Relaxed point defects in MgSiK2Te4 (I-42m)

Each is one defect in a periodic cell, named by the atoms that it adds and removes. Nearby atoms may have rearranged, and its site needn't be the most stable one. Unless it was free, the lattice is the bulk crystal's, which may come from another functional.

One Te vacancy (K12Mg6Si6Te23, charge +2), relaxed in r2SCAN:
47
Lattice="-8.6485 -8.6485 0 -8.6485 8.6485 0 -4.3243 4.3243 -10.6949" pbc="T T T"
Mg -12.982 4.335 -10.678
K -8.853 4.422 -10.68
K -12.886 8.444 -10.676
Si -8.589 0.041 -10.592
Te -15.828 -1.396 -9.158
Te -18.699 1.472 -9.181
Te -10.062 1.425 -9.08
Te -15.88 7.239 -9.025
Te -14.37 2.916 -8.68
Te -5.781 2.856 -8.673
Te -11.547 5.741 -8.692
Mg -17.288 0.012 -7.209
Mg -8.631 0.046 -7.058
K -12.935 0.103 -7.127
K -17.247 4.3 -7.115
Si -12.955 4.333 -7.114
K -8.722 4.357 -7.129
K -12.933 8.569 -7.127
Si -4.723 3.928 -6.745
Te -14.411 -2.851 -5.598
Te -14.374 5.76 -5.559
Te -11.53 2.948 -5.515
Te -2.939 2.85 -5.504
Te -15.842 1.413 -5.21
Te -10.036 7.227 -5.209
Te -10.051 -1.417 -5.103
Te -7.205 1.434 -5.096
Si -17.265 0.005 -3.669
K -4.327 -0.05 -3.562
K -8.655 4.338 -3.561
Mg -12.915 4.405 -3.566
K -8.459 -4.279 -3.548
Mg -12.923 -4.203 -3.504
Si -8.625 0.01 -3.534
K -12.922 0.175 -3.542
Te -10.057 -7.197 -2.131
Te -15.846 -1.408 -2.062
Te -7.206 -1.386 -1.954
Te -10.031 1.454 -1.997
Te -11.482 -2.848 -1.579
Te -5.678 2.968 -1.617
Te -14.271 2.994 -1.529
Te -11.458 5.819 -1.467
Mg -9.451 7.877 -0.636
K -8.633 -4.235 -0.057
K -12.849 0.029 -0.054
Si -12.916 -4.273 -0.027

One Te vacancy (K12Mg6Si6Te23), relaxed in r2SCAN:
47
Lattice="-8.6485 -8.6485 0 -8.6485 8.6485 0 -4.3243 4.3243 -10.6949" pbc="T T T"
Si -17.268 0.023 -10.681
Si -8.624 0.017 -10.649
K -8.76 4.357 -10.63
K -12.955 8.515 -10.632
Te -15.848 -1.385 -9.09
Te -18.71 1.45 -9.139
Te -10.087 1.404 -9.114
Te -15.915 7.213 -9.068
Te -14.391 2.903 -8.691
Te -11.552 5.724 -8.705
Te -5.652 2.976 -8.55
Si -12.636 -4.054 -7.202
K -12.959 -0.068 -7.132
Mg -17.285 0.047 -7.121
Mg -8.611 0.069 -7.095
K -17.452 4.334 -7.14
Si -12.974 4.323 -7.131
K -8.56 4.389 -7.092
K -12.913 8.712 -7.096
Te -14.402 5.756 -5.592
Te -14.343 -2.869 -5.541
Te -11.543 2.928 -5.55
Te -2.898 2.891 -5.481
Te -10.05 -1.412 -5.16
Te -10.035 7.221 -5.154
Te -15.858 1.432 -5.115
Te -7.201 1.433 -5.104
K -8.708 -4.345 -3.602
K -12.984 -0.055 -3.605
Si -17.284 -0.001 -3.584
Si -8.639 0.002 -3.579
K -4.314 0.045 -3.564
K -8.564 4.35 -3.566
Mg -4.342 4.319 -3.6
Mg -12.956 4.373 -3.598
Te -15.874 -1.416 -1.977
Te -7.236 -1.413 -1.987
Te -10.069 1.423 -2.025
Te -1.434 1.4 -2.016
Te -11.546 -2.913 -1.585
Te -14.319 2.953 -1.57
Te -5.713 2.916 -1.531
Te -11.503 5.776 -1.527
Mg -9.403 7.895 -0.419
K -8.67 -4.282 -0.063
K -12.905 -0.004 -0.066
Mg -8.669 -0.002 -0.005

One Te vacancy (K12Mg6Si6Te23, charge +1, atomic moments summing to 0.4 μB), relaxed in r2SCAN:
47
Lattice="-8.6485 -8.6485 0 -8.6485 8.6485 0 -4.3243 4.3243 -10.6949" pbc="T T T"
Si -17.256 0.034 -10.689
K -8.806 4.382 -10.656
K -12.93 8.469 -10.655
Si -8.613 0.026 -10.631
Te -18.709 1.461 -9.154
Te -15.836 -1.394 -9.114
Te -10.078 1.413 -9.103
Te -15.905 7.226 -9.052
Te -14.382 2.918 -8.69
Te -11.543 5.733 -8.703
Te -5.708 2.923 -8.606
Mg -17.281 0.039 -7.156
K -12.982 0.052 -7.116
Mg -8.622 0.061 -7.08
K -17.309 4.304 -7.114
Si -12.963 4.334 -7.127
K -8.628 4.38 -7.107
K -12.912 8.655 -7.109
Si -12.935 -4.329 -7.019
Te -14.387 5.761 -5.577
Te -14.369 -2.858 -5.548
Te -11.54 2.939 -5.538
Te -2.89 2.885 -5.48
Te -10.035 7.23 -5.181
Te -10.053 -1.419 -5.139
Te -15.854 1.436 -5.149
Te -7.197 1.435 -5.102
K -8.607 -4.306 -3.574
Si -17.275 0.002 -3.619
K -12.949 0.041 -3.577
Si -8.634 0.006 -3.571
K -4.328 -0.015 -3.565
K -8.623 4.334 -3.562
Mg -12.947 4.379 -3.585
Mg -12.955 -4.277 -3.547
Te -1.436 1.409 -2.066
Te -15.866 -1.425 -2.02
Te -7.229 -1.403 -1.98
Te -10.052 1.435 -2.019
Te -11.518 -2.887 -1.572
Te -5.694 2.941 -1.565
Te -14.309 2.967 -1.554
Te -11.484 5.788 -1.507
Mg -9.435 7.866 -0.52
K -8.653 -4.264 -0.061
K -12.883 0.006 -0.064
Mg -8.662 0.006 -0.002

One Te vacancy (K12Mg6Si6Te23, charge +2), relaxed in HSE06:
47
Lattice="-8.6485 -8.6485 0 -8.6485 8.6485 0 -4.3243 4.3243 -10.6949" pbc="T T T"
Mg -12.989 4.332 -10.678
K -8.863 4.427 -10.679
K -12.884 8.424 -10.674
Si -8.59 0.034 -10.567
Te -15.841 -1.39 -9.158
Te -18.689 1.462 -9.199
Te -10.058 1.444 -9.093
Te -15.866 7.241 -9.02
Te -14.362 2.922 -8.665
Te -5.769 2.862 -8.668
Te -11.559 5.73 -8.681
Mg -17.291 0.019 -7.207
Mg -8.637 0.047 -7.064
K -12.927 0.115 -7.134
K -17.227 4.304 -7.127
Si -12.955 4.329 -7.109
K -8.735 4.344 -7.128
K -12.932 8.559 -7.128
Si -4.721 3.934 -6.742
Te -14.395 -2.848 -5.599
Te -14.372 5.76 -5.577
Te -2.941 2.869 -5.502
Te -11.533 2.95 -5.52
Te -15.852 1.421 -5.208
Te -10.032 7.252 -5.192
Te -10.04 -1.403 -5.085
Te -7.209 1.426 -5.104
Si -17.252 0.009 -3.668
K -8.449 -4.275 -3.551
K -4.336 -0.054 -3.563
K -8.652 4.327 -3.559
Mg -12.918 4.409 -3.58
Mg -12.923 -4.199 -3.494
Si -8.614 0.017 -3.538
K -12.919 0.167 -3.549
Te -10.07 -7.214 -2.159
Te -15.859 -1.42 -2.073
Te -7.223 -1.39 -1.961
Te -10.038 1.436 -2.014
Te -11.489 -2.849 -1.566
Te -5.672 2.978 -1.605
Te -14.257 3.029 -1.529
Te -11.481 5.795 -1.445
Mg -9.457 7.872 -0.647
K -8.634 -4.24 -0.054
Si -12.911 -4.275 -0.028
K -12.839 0.019 -0.041

One Te vacancy (K12Mg6Si6Te23, charge +1, atomic moments summing to 0.4 μB), relaxed in HSE06:
47
Lattice="-8.6485 -8.6485 0 -8.6485 8.6485 0 -4.3243 4.3243 -10.6949" pbc="T T T"
K -8.81 4.391 -10.661
K -12.922 8.452 -10.653
Si -8.612 0.017 -10.605
Te -18.686 1.45 -9.174
Te -15.849 -1.375 -9.112
Te -10.079 1.42 -9.114
Te -15.894 7.226 -9.043
Te -14.378 2.93 -8.68
Te -11.563 5.727 -8.692
Te -5.702 2.929 -8.606
Mg -17.284 0.043 -7.151
K -12.977 0.056 -7.121
Mg -8.627 0.062 -7.082
K -17.3 4.299 -7.122
Si -12.96 4.325 -7.121
K -8.636 4.368 -7.106
K -12.911 8.655 -7.11
Si -12.945 -4.333 -7.014
Te -14.367 -2.855 -5.558
Te -14.381 5.76 -5.598
Te -11.541 2.937 -5.538
Te -2.898 2.889 -5.485
Te -10.034 7.246 -5.166
Te -10.042 -1.394 -5.117
Te -15.859 1.432 -5.139
Te -7.212 1.431 -5.104
K -8.596 -4.305 -3.576
Si -17.27 0.001 -3.621
K -12.952 0.036 -3.579
Si -8.618 0.008 -3.563
K -4.332 -0.014 -3.569
K -8.611 4.331 -3.561
Mg -12.946 4.386 -3.597
Mg -12.956 -4.271 -3.547
Te -1.441 1.397 -2.093
Te -7.236 -1.411 -1.98
Te -10.059 1.419 -2.038
Te -7.227 7.224 -2.033
Te -11.523 -2.885 -1.566
Te -5.692 2.949 -1.562
Te -14.293 3.004 -1.553
Te -11.511 5.771 -1.483
Mg -9.437 7.866 -0.527
K -8.654 -4.269 -0.058
K -12.871 0.002 -0.054
Si -12.925 -4.295 -0.006
Mg -8.665 0.005 -0.003

One Te vacancy (K12Mg6Si6Te23), relaxed in HSE06:
47
Lattice="-8.6485 -8.6485 0 -8.6485 8.6485 0 -4.3243 4.3243 -10.6949" pbc="T T T"
Si -17.259 0.016 -10.683
Si -8.618 0.011 -10.636
K -8.758 4.365 -10.632
K -12.951 8.503 -10.63
Te -18.694 1.442 -9.161
Te -15.856 -1.379 -9.087
Te -10.088 1.399 -9.131
Te -15.911 7.217 -9.062
Te -14.389 2.92 -8.677
Te -11.572 5.726 -8.697
Te -5.637 2.992 -8.533
Si -12.63 -4.045 -7.203
K -12.953 -0.07 -7.133
Mg -17.288 0.051 -7.119
Mg -8.615 0.072 -7.097
K -17.449 4.328 -7.142
Si -12.966 4.318 -7.128
K -8.555 4.38 -7.092
K -12.906 8.718 -7.098
Te -14.341 -2.885 -5.56
Te -14.399 5.745 -5.61
Te -11.557 2.921 -5.548
Te -2.917 2.899 -5.492
Te -10.04 -1.392 -5.142
Te -15.866 1.436 -5.114
Te -7.213 1.428 -5.1
Te -10.04 7.248 -5.135
K -8.696 -4.34 -3.604
K -12.988 -0.06 -3.606
Si -17.271 0 -3.587
Si -8.628 0.001 -3.572
K -4.312 0.049 -3.575
Mg -4.342 4.326 -3.601
Mg -12.957 4.378 -3.604
K -8.547 4.351 -3.565
Te -7.256 -1.428 -1.986
Te -10.07 1.409 -2.043
Te -1.449 1.372 -2.047
Te -7.241 7.223 -1.989
Te -11.553 -2.914 -1.571
Te -14.317 2.991 -1.567
Te -5.711 2.931 -1.522
Te -11.521 5.763 -1.513
Mg -9.399 7.898 -0.413
K -8.664 -4.29 -0.065
K -12.899 -0.012 -0.058
Mg -8.673 -0.002 -0.005
